Relaxed structures: Fm-3m Ir(111) on P-3m1 PtS2(0001)

7 cells of Ir(111) on 4 of PtS2(0001), with [3-1-2] along [11-20]; the film is strained by −0.8% and −0.8% in the plane and +0.6% along its normal. The learned potential PET-MAD placed the film on the substrate, for up to three pairs of terminations. DFT then relaxed up to 6 Å on each side of the interface, with the rest of the substrate held and the rest of the film rigid, and the same atoms of each slab alone.

The interface (Ir42Pt20S40), relaxed in r2SCAN+rVV10:
102
Lattice="7.1123 0 0 -3.5561 6.1594 0 0 0 50.4" pbc="T T F"
S 1.774 1.02 7.165
S 5.33 1.02 7.165
S -0.004 4.1 7.165
S 3.552 4.1 7.165
Pt 1.774 3.072 8.402
Pt 5.33 3.072 8.402
Pt -0.004 6.152 8.402
Pt 3.552 6.152 8.402
S -0.004 2.048 9.615
S 3.552 2.048 9.615
S -1.782 5.128 9.615
S 1.774 5.128 9.615
S 1.778 1.027 12.248
S 5.334 1.027 12.248
S 0 4.106 12.248
S 3.556 4.106 12.248
Pt 0 0 13.473
Pt 3.556 0 13.473
Pt -1.778 3.08 13.473
Pt 1.778 3.08 13.473
S 0 2.053 14.698
S 3.556 2.053 14.698
S -1.778 5.133 14.698
S 1.778 5.133 14.698
S 1.778 1.027 17.342
S 5.334 1.027 17.342
S 0 4.106 17.342
S 3.556 4.106 17.342
Pt 0 0 18.567
Pt 3.556 0 18.567
Pt -1.778 3.08 18.567
Pt 1.778 3.08 18.567
S 0 2.053 19.792
S 3.556 2.053 19.792
S -1.778 5.133 19.792
S 1.778 5.133 19.792
S 1.778 1.027 22.435
S 5.334 1.027 22.435
S 0 4.106 22.435
S 3.556 4.106 22.435
Pt 0 0 23.66
Pt 3.556 0 23.66
Pt -1.778 3.08 23.66
Pt 1.778 3.08 23.66
S 0 2.053 24.886
S 3.556 2.053 24.886
S -1.778 5.133 24.886
S 1.778 5.133 24.886
S 1.776 1.022 27.483
S 5.32 0.96 27.475
S 0.057 4.116 27.475
S 3.512 4.14 27.475
Pt 5.333 3.071 28.612
Pt 1.79 3.1 28.729
Pt 0.015 6.127 28.728
Pt 3.527 6.15 28.729
S 3.66 2.003 29.908
S -0.018 2.159 29.909
S -1.868 5.053 29.907
S 1.774 5.128 30.226
Ir 4.273 1.915 32.099
Ir -0.243 2.73 32.102
Ir -2.249 4.572 32.1
Ir 6.346 0.128 32.238
Ir 2.283 3.668 32.241
Ir 0.268 5.416 32.239
Ir 1.78 1.018 32.286
Ir 4.821 0.444 34.41
Ir 0.244 1.301 34.414
Ir 2.794 2.208 34.413
Ir 5.336 3.07 34.353
Ir 0.753 3.939 34.409
Ir 3.319 4.831 34.409
Ir -1.252 5.707 34.415
Ir 3.307 0.734 36.618
Ir 5.84 1.61 36.61
Ir 1.265 2.489 36.617
Ir 3.812 3.372 36.611
Ir -0.758 4.246 36.611
Ir 1.779 5.128 36.627
Ir -2.79 6.002 36.618
Ir 6.351 0.138 38.851
Ir 1.779 1.018 38.851
Ir 4.319 1.898 38.851
Ir -0.253 2.778 38.851
Ir 2.287 3.658 38.851
Ir -2.285 4.538 38.851
Ir 0.255 5.418 38.851
Ir 4.829 0.433 41.06
Ir 0.257 1.313 41.06
Ir 2.797 2.193 41.06
Ir 5.337 3.073 41.06
Ir 0.765 3.953 41.06
Ir 3.305 4.832 41.06
Ir -1.267 5.712 41.06
Ir 3.305 0.725 43.236
Ir 5.845 1.605 43.236
Ir 1.273 2.485 43.236
Ir 3.813 3.364 43.236
Ir -0.759 4.244 43.236
Ir 1.781 5.124 43.236
Ir -2.791 6.004 43.236

The strained slab of Fm-3m Ir(111) alone (Ir42), relaxed in r2SCAN+rVV10:
42
Lattice="7.1123 0 0 -3.5561 6.1594 0 0 0 25.6" pbc="T T F"
Ir 6.35 0.138 7.295
Ir 1.778 1.018 7.295
Ir 4.318 1.897 7.295
Ir -0.254 2.777 7.295
Ir 2.286 3.657 7.295
Ir -2.286 4.537 7.295
Ir 0.254 5.417 7.295
Ir 4.824 0.432 9.471
Ir 0.252 1.312 9.471
Ir 2.792 2.192 9.471
Ir 5.332 3.071 9.471
Ir 0.76 3.951 9.471
Ir 3.3 4.831 9.471
Ir -1.272 5.711 9.471
Ir 3.305 0.727 11.685
Ir 5.845 1.607 11.685
Ir 1.273 2.487 11.685
Ir 3.813 3.367 11.685
Ir -0.759 4.247 11.685
Ir 1.781 5.127 11.685
Ir -2.791 6.007 11.685
Ir 6.347 0.139 13.921
Ir 1.775 1.019 13.921
Ir 4.315 1.899 13.921
Ir -0.258 2.779 13.921
Ir 2.283 3.659 13.921
Ir -2.29 4.538 13.921
Ir 0.251 5.418 13.921
Ir 4.825 0.433 16.129
Ir 0.253 1.313 16.129
Ir 2.793 2.193 16.129
Ir 5.333 3.073 16.129
Ir 0.761 3.953 16.129
Ir 3.301 4.833 16.129
Ir -1.271 5.713 16.129
Ir 3.301 0.725 18.306
Ir 5.841 1.605 18.306
Ir 1.269 2.485 18.306
Ir 3.809 3.365 18.306
Ir -0.763 4.245 18.306
Ir 1.777 5.125 18.306
Ir -2.795 6.005 18.306
